Relaxed structures from a DFT study of the reaction Al(CH3)2* → AlCH3* + CH3(g) (desorption of a radical) at a surface As atom at the trench's edge on otherwise clean GaAs(001)-β2(2×4)

They can include metastable forms and reference structures, such as a clean host or a free molecule. Learned potentials proposed many of the starting structures, and made any amorphous part.

A slab (AlAs56C3Ga44H33), relaxed in r2SCAN+rVV10 with the first 56 atoms held:
137
Lattice="15.9741 0 0 0 15.9741 0 0 0 27.5" pbc="T T F"
H 0.833 0 6
H 3.16 0 6
H 7.154 0 6
H 8.82 0 6
H 11.147 0 6
H 15.141 0 6
H 3.16 3.994 6
H 4.827 3.994 6
H 7.154 3.994 6
H 11.147 3.994 6
H 12.814 3.994 6
H 15.141 3.994 6
H 0.833 7.987 6
H 3.16 7.987 6
H 7.154 7.987 6
H 8.82 7.987 6
H 11.147 7.987 6
H 15.141 7.987 6
H 3.16 11.981 6
H 4.827 11.981 6
H 7.154 11.981 6
H 11.147 11.981 6
H 12.814 11.981 6
H 15.141 11.981 6
As 1.997 0 6.994
As 5.99 0 6.994
As 9.984 0 6.994
As 13.977 0 6.994
As 1.997 3.994 6.994
As 5.99 3.994 6.994
As 9.984 3.994 6.994
As 13.977 3.994 6.994
As 1.997 7.987 6.994
As 5.99 7.987 6.994
As 9.984 7.987 6.994
As 13.977 7.987 6.994
As 1.997 11.981 6.994
As 5.99 11.981 6.994
As 9.984 11.981 6.994
As 13.977 11.981 6.994
Ga 1.997 1.997 8.406
Ga 5.99 1.997 8.406
Ga 9.984 1.997 8.406
Ga 13.977 1.997 8.406
Ga 1.997 5.99 8.406
Ga 5.99 5.99 8.406
Ga 9.984 5.99 8.406
Ga 13.977 5.99 8.406
Ga 1.997 9.984 8.406
Ga 5.99 9.984 8.406
Ga 9.984 9.984 8.406
Ga 13.977 9.984 8.406
Ga 1.997 13.977 8.406
Ga 5.99 13.977 8.406
Ga 9.984 13.977 8.406
Ga 13.977 13.977 8.406
As 4.012 2.005 9.805
As 11.972 1.967 9.762
As 0.049 2.074 9.763
As 8.005 2.086 9.806
As 8.003 5.906 9.804
As 4.012 5.978 9.809
As 11.97 9.939 9.764
As 4.006 10.008 9.797
As 8.012 10.05 9.805
As 0.051 10.051 9.766
As 8.005 13.899 9.804
As 4.014 13.975 9.808
As 12.046 5.989 9.917
As 15.957 5.951 9.902
As 15.957 13.938 9.898
As 12.049 13.975 9.902
Ga 8.063 0.006 11.067
Ga 4.056 8 11.13
Ga 8.104 7.97 11.084
Ga 4.079 0.004 11.16
Ga 12.331 0.071 11.224
Ga 15.78 0.104 11.165
Ga 15.765 8.082 11.176
Ga 12.146 3.879 11.305
Ga 4.103 3.986 11.278
Ga 12.273 8.063 11.269
Ga 12.202 11.87 11.263
Ga 15.909 11.904 11.346
Ga 4.099 11.99 11.278
Ga 8.064 11.974 11.333
Ga 15.891 3.921 11.351
Ga 8.081 4.002 11.356
As 6.08 8.07 12.396
As 10.153 15.961 12.416
As 1.951 0.008 12.453
As 6.093 0.013 12.463
As 10.125 7.911 12.49
As 1.957 7.99 12.477
As 14.073 0.731 12.818
As 14.022 3.269 12.818
As 2.096 3.962 12.769
As 6.066 3.98 12.817
As 10.059 4.003 12.795
As 14.063 8.72 12.825
As 14.031 11.258 12.814
As 2.088 11.983 12.754
As 6.067 12.008 12.819
As 10.091 11.962 12.766
Ga 2.698 1.829 13.838
Ga 9.499 1.848 13.793
Ga 2.664 6.102 13.796
Ga 9.483 9.821 13.791
Ga 2.678 9.856 13.813
Ga 2.678 14.126 13.803
Ga 9.475 14.107 13.79
Ga 6.097 6.227 13.916
Ga 6.096 1.786 14.12
Ga 6.082 9.829 14.071
Ga 6.087 14.189 14.094
Ga 10.086 6.105 14.183
H 12.561 5.936 14.767
C 11.658 6.1 15.36
As 7.989 6.798 15.414
As 4.169 6.814 15.519
As 4.148 1.231 15.629
As 8.059 1.237 15.604
As 4.148 9.3 15.601
As 8.005 9.286 15.594
As 4.137 14.699 15.598
As 8.039 14.704 15.599
H 11.743 7.055 15.88
H 11.571 5.3 16.096
H 6.062 3.772 16.27
Al 6.244 6.18 17.13
C 6.14 4.236 17.257
H 7.032 3.816 17.733
H 5.271 3.911 17.835
H 6.094 8.521 18.211
C 6.084 7.488 18.564
H 5.161 7.337 19.13
H 6.922 7.372 19.259

A slab (AlAs56C3Ga44H33), relaxed in r2SCAN+rVV10 with the first 56 atoms held:
137
Lattice="15.9741 0 0 0 15.9741 0 0 0 27.5" pbc="T T F"
H 0.833 0 6
H 3.16 0 6
H 7.154 0 6
H 8.82 0 6
H 11.147 0 6
H 15.141 0 6
H 3.16 3.994 6
H 4.827 3.994 6
H 7.154 3.994 6
H 11.147 3.994 6
H 12.814 3.994 6
H 15.141 3.994 6
H 0.833 7.987 6
H 3.16 7.987 6
H 7.154 7.987 6
H 8.82 7.987 6
H 11.147 7.987 6
H 15.141 7.987 6
H 3.16 11.981 6
H 4.827 11.981 6
H 7.154 11.981 6
H 11.147 11.981 6
H 12.814 11.981 6
H 15.141 11.981 6
As 1.997 0 6.994
As 5.99 0 6.994
As 9.984 0 6.994
As 13.977 0 6.994
As 1.997 3.994 6.994
As 5.99 3.994 6.994
As 9.984 3.994 6.994
As 13.977 3.994 6.994
As 1.997 7.987 6.994
As 5.99 7.987 6.994
As 9.984 7.987 6.994
As 13.977 7.987 6.994
As 1.997 11.981 6.994
As 5.99 11.981 6.994
As 9.984 11.981 6.994
As 13.977 11.981 6.994
Ga 1.997 1.997 8.406
Ga 5.99 1.997 8.406
Ga 9.984 1.997 8.406
Ga 13.977 1.997 8.406
Ga 1.997 5.99 8.406
Ga 5.99 5.99 8.406
Ga 9.984 5.99 8.406
Ga 13.977 5.99 8.406
Ga 1.997 9.984 8.406
Ga 5.99 9.984 8.406
Ga 9.984 9.984 8.406
Ga 13.977 9.984 8.406
Ga 1.997 13.977 8.406
Ga 5.99 13.977 8.406
Ga 9.984 13.977 8.406
Ga 13.977 13.977 8.406
As 4.012 2.004 9.805
As 11.972 1.967 9.762
As 0.049 2.074 9.762
As 8.005 2.086 9.807
As 8.003 5.906 9.804
As 4.012 5.979 9.809
As 11.97 9.939 9.764
As 4.006 10.008 9.798
As 8.011 10.05 9.805
As 0.05 10.051 9.766
As 8.005 13.899 9.804
As 4.014 13.974 9.808
As 12.046 5.989 9.917
As 15.957 5.951 9.902
As 15.956 13.938 9.898
As 12.048 13.975 9.902
Ga 8.063 0.006 11.067
Ga 4.056 7.999 11.132
Ga 8.103 7.969 11.083
Ga 4.08 0.003 11.161
Ga 12.331 0.072 11.224
Ga 15.78 0.104 11.165
Ga 15.765 8.082 11.176
Ga 12.146 3.879 11.305
Ga 4.102 3.986 11.278
Ga 12.272 8.063 11.269
Ga 12.201 11.871 11.263
Ga 15.908 11.905 11.345
Ga 4.099 11.99 11.278
Ga 8.064 11.975 11.332
Ga 15.891 3.921 11.351
Ga 8.081 4.002 11.357
As 6.081 8.07 12.398
As 10.153 15.961 12.416
As 1.952 0.008 12.454
As 6.093 0.012 12.463
As 10.124 7.913 12.489
As 1.956 7.989 12.477
As 14.073 0.731 12.819
As 14.022 3.269 12.818
As 2.096 3.962 12.77
As 6.065 3.98 12.818
As 10.06 4.003 12.795
As 14.063 8.721 12.825
As 14.031 11.259 12.814
As 2.088 11.984 12.753
As 6.067 12.008 12.818
As 10.091 11.962 12.767
Ga 2.698 1.829 13.839
Ga 9.5 1.848 13.792
Ga 2.665 6.103 13.796
Ga 9.482 9.821 13.793
Ga 2.676 9.857 13.811
Ga 2.679 14.126 13.804
Ga 9.475 14.107 13.791
Ga 6.095 6.227 13.917
Ga 6.095 1.787 14.121
Ga 6.083 9.83 14.071
Ga 6.087 14.189 14.094
Ga 10.088 6.107 14.182
H 12.564 5.931 14.756
C 11.665 6.106 15.351
As 7.99 6.796 15.414
As 4.168 6.818 15.521
As 4.149 1.23 15.629
As 8.059 1.238 15.602
As 4.146 9.305 15.598
As 8.005 9.284 15.596
As 4.137 14.699 15.6
As 8.038 14.704 15.599
H 11.759 7.067 15.86
H 11.578 5.314 16.097
H 6.127 3.757 16.29
Al 6.245 6.183 17.132
C 6.119 4.242 17.27
H 6.96 3.828 17.834
H 5.199 3.935 17.775
H 5.995 8.523 18.197
C 6.082 7.498 18.559
H 5.207 7.289 19.18
H 6.965 7.455 19.204

A slab (AlAs56C2Ga44H30, net moment 1 μB), relaxed in r2SCAN+rVV10 with the first 56 atoms held:
133
Lattice="15.9741 0 0 0 15.9741 0 0 0 27.5" pbc="T T F"
H 0.833 0 6
H 3.16 0 6
H 7.154 0 6
H 8.82 0 6
H 11.147 0 6
H 15.141 0 6
H 3.16 3.994 6
H 4.827 3.994 6
H 7.154 3.994 6
H 11.147 3.994 6
H 12.814 3.994 6
H 15.141 3.994 6
H 0.833 7.987 6
H 3.16 7.987 6
H 7.154 7.987 6
H 8.82 7.987 6
H 11.147 7.987 6
H 15.141 7.987 6
H 3.16 11.981 6
H 4.827 11.981 6
H 7.154 11.981 6
H 11.147 11.981 6
H 12.814 11.981 6
H 15.141 11.981 6
As 1.997 0 6.994
As 5.99 0 6.994
As 9.984 0 6.994
As 13.977 0 6.994
As 1.997 3.994 6.994
As 5.99 3.994 6.994
As 9.984 3.994 6.994
As 13.977 3.994 6.994
As 1.997 7.987 6.994
As 5.99 7.987 6.994
As 9.984 7.987 6.994
As 13.977 7.987 6.994
As 1.997 11.981 6.994
As 5.99 11.981 6.994
As 9.984 11.981 6.994
As 13.977 11.981 6.994
Ga 1.997 1.997 8.406
Ga 5.99 1.997 8.406
Ga 9.984 1.997 8.406
Ga 13.977 1.997 8.406
Ga 1.997 5.99 8.406
Ga 5.99 5.99 8.406
Ga 9.984 5.99 8.406
Ga 13.977 5.99 8.406
Ga 1.997 9.984 8.406
Ga 5.99 9.984 8.406
Ga 9.984 9.984 8.406
Ga 13.977 9.984 8.406
Ga 1.997 13.977 8.406
Ga 5.99 13.977 8.406
Ga 9.984 13.977 8.406
Ga 13.977 13.977 8.406
As 4.005 2.006 9.792
As 8.014 2.049 9.785
As 11.973 1.966 9.766
As 0.056 2.106 9.773
As 8.002 5.904 9.808
As 4.01 5.985 9.809
As 11.966 9.928 9.774
As 0.057 10.032 9.781
As 4.006 10.036 9.779
As 8.007 10.039 9.813
As 8.006 13.883 9.802
As 4.013 13.994 9.799
As 12.045 5.989 9.922
As 15.966 5.956 9.917
As 12.047 13.97 9.906
As 15.952 13.954 9.887
Ga 4.008 8.034 11.097
Ga 8.083 7.962 11.107
Ga 8.067 15.957 11.07
Ga 4.07 0.017 11.158
Ga 12.339 0.07 11.228
Ga 15.789 0.123 11.155
Ga 15.825 8.069 11.23
Ga 12.186 3.88 11.304
Ga 4.053 3.974 11.271
Ga 8.129 3.963 11.3
Ga 12.284 8.054 11.288
Ga 12.196 11.861 11.271
Ga 15.893 11.919 11.315
Ga 4.082 12.015 11.258
Ga 8.053 11.963 11.338
Ga 15.96 3.945 11.405
As 6.016 8.082 12.4
As 10.155 15.94 12.42
As 1.949 0.061 12.452
As 10.101 7.897 12.522
As 6.091 15.959 12.453
As 2.04 7.946 12.566
As 6.101 3.849 12.688
As 2.055 12.046 12.696
As 14.083 0.733 12.818
As 14.047 3.271 12.83
As 10.069 3.976 12.785
As 14.076 8.724 12.84
As 14.036 11.264 12.81
As 10.073 11.94 12.787
As 6.044 12.008 12.805
As 2.171 4.101 12.891
Ga 5.905 6.077 13.687
Ga 9.497 1.827 13.791
Ga 2.711 1.901 13.813
Ga 9.412 9.804 13.805
Ga 2.594 9.941 13.781
Ga 9.461 14.093 13.8
Ga 2.653 14.163 13.781
Ga 3.173 6.223 13.963
Ga 6.099 1.752 14.111
Ga 5.969 9.847 14.088
Ga 6.07 14.175 14.092
Ga 9.955 6.058 14.171
H 12.317 5.956 15.088
As 7.764 6.798 15.395
As 4.144 1.226 15.601
As 8.056 1.231 15.602
C 11.342 6.092 15.559
As 7.877 9.273 15.583
As 4.117 14.697 15.583
As 8.022 14.696 15.604
As 4.017 9.713 15.672
H 11.33 7.046 16.087
As 3.56 7.368 16.177
H 11.178 5.285 16.274
Al 5.65 6.114 16.389
H 6.379 3.714 16.906
H 4.639 3.903 17.179
C 5.61 4.392 17.286
H 5.794 4.524 18.357

A slab (AlAs56C2Ga44H30, net moment 1 μB), relaxed in r2SCAN+rVV10 with the first 56 atoms held:
133
Lattice="15.9741 0 0 0 15.9741 0 0 0 27.5" pbc="T T F"
H 0.833 0 6
H 3.16 0 6
H 7.154 0 6
H 8.82 0 6
H 11.147 0 6
H 15.141 0 6
H 3.16 3.994 6
H 4.827 3.994 6
H 7.154 3.994 6
H 11.147 3.994 6
H 12.814 3.994 6
H 15.141 3.994 6
H 0.833 7.987 6
H 3.16 7.987 6
H 7.154 7.987 6
H 8.82 7.987 6
H 11.147 7.987 6
H 15.141 7.987 6
H 3.16 11.981 6
H 4.827 11.981 6
H 7.154 11.981 6
H 11.147 11.981 6
H 12.814 11.981 6
H 15.141 11.981 6
As 1.997 0 6.994
As 5.99 0 6.994
As 9.984 0 6.994
As 13.977 0 6.994
As 1.997 3.994 6.994
As 5.99 3.994 6.994
As 9.984 3.994 6.994
As 13.977 3.994 6.994
As 1.997 7.987 6.994
As 5.99 7.987 6.994
As 9.984 7.987 6.994
As 13.977 7.987 6.994
As 1.997 11.981 6.994
As 5.99 11.981 6.994
As 9.984 11.981 6.994
As 13.977 11.981 6.994
Ga 1.997 1.997 8.406
Ga 5.99 1.997 8.406
Ga 9.984 1.997 8.406
Ga 13.977 1.997 8.406
Ga 1.997 5.99 8.406
Ga 5.99 5.99 8.406
Ga 9.984 5.99 8.406
Ga 13.977 5.99 8.406
Ga 1.997 9.984 8.406
Ga 5.99 9.984 8.406
Ga 9.984 9.984 8.406
Ga 13.977 9.984 8.406
Ga 1.997 13.977 8.406
Ga 5.99 13.977 8.406
Ga 9.984 13.977 8.406
Ga 13.977 13.977 8.406
As 4.013 2.003 9.805
As 11.973 1.965 9.759
As 0.047 2.07 9.758
As 8.004 2.087 9.807
As 8.002 5.908 9.805
As 4.013 5.98 9.813
As 11.971 9.945 9.762
As 4.009 10.003 9.803
As 8.01 10.049 9.808
As 0.049 10.056 9.763
As 8.005 13.9 9.804
As 4.015 13.971 9.809
As 12.046 5.991 9.915
As 15.958 5.952 9.901
As 15.957 13.936 9.898
As 12.049 13.977 9.902
Ga 8.061 0.007 11.068
Ga 4.054 7.997 11.147
Ga 8.097 7.969 11.09
Ga 4.079 0.001 11.161
Ga 12.332 0.072 11.224
Ga 15.779 0.101 11.163
Ga 15.771 8.088 11.173
Ga 12.15 3.877 11.296
Ga 15.892 3.916 11.343
Ga 4.097 3.986 11.278
Ga 12.277 8.068 11.262
Ga 12.205 11.875 11.264
Ga 15.913 11.904 11.349
Ga 4.099 11.987 11.282
Ga 8.067 11.976 11.334
Ga 8.077 4.004 11.355
As 6.081 8.06 12.424
As 10.152 15.963 12.416
As 6.092 0.016 12.465
As 10.128 7.927 12.479
As 1.949 7.993 12.485
As 1.949 15.971 12.451
As 14.073 0.733 12.817
As 14.022 3.27 12.812
As 2.084 3.947 12.754
As 6.064 3.985 12.824
As 10.065 3.996 12.779
As 14.064 8.722 12.821
As 14.033 11.259 12.815
As 2.092 11.977 12.763
As 6.072 12.01 12.823
As 10.093 11.969 12.768
Ga 2.691 1.824 13.825
Ga 9.501 1.851 13.789
Ga 2.684 6.088 13.78
Ga 9.49 9.829 13.797
Ga 2.691 9.851 13.824
Ga 2.681 14.121 13.805
Ga 9.475 14.112 13.795
Ga 6.107 6.219 13.953
Ga 6.094 1.795 14.12
Ga 10.126 6.102 14.143
Ga 6.097 9.834 14.084
Ga 6.089 14.194 14.097
H 12.605 5.907 14.695
C 11.715 6.106 15.297
As 8.052 6.805 15.418
As 4.141 1.24 15.62
As 8.058 1.253 15.602
As 4.159 6.833 15.567
As 4.17 9.319 15.621
As 8.023 9.288 15.609
As 4.137 14.707 15.601
As 8.038 14.717 15.605
H 11.827 7.077 15.781
H 11.629 5.332 16.06
H 5.917 3.724 16.65
Al 6.218 6.239 17.007
C 6.153 4.348 17.519
H 7.114 4.008 17.912
H 5.387 4.158 18.272
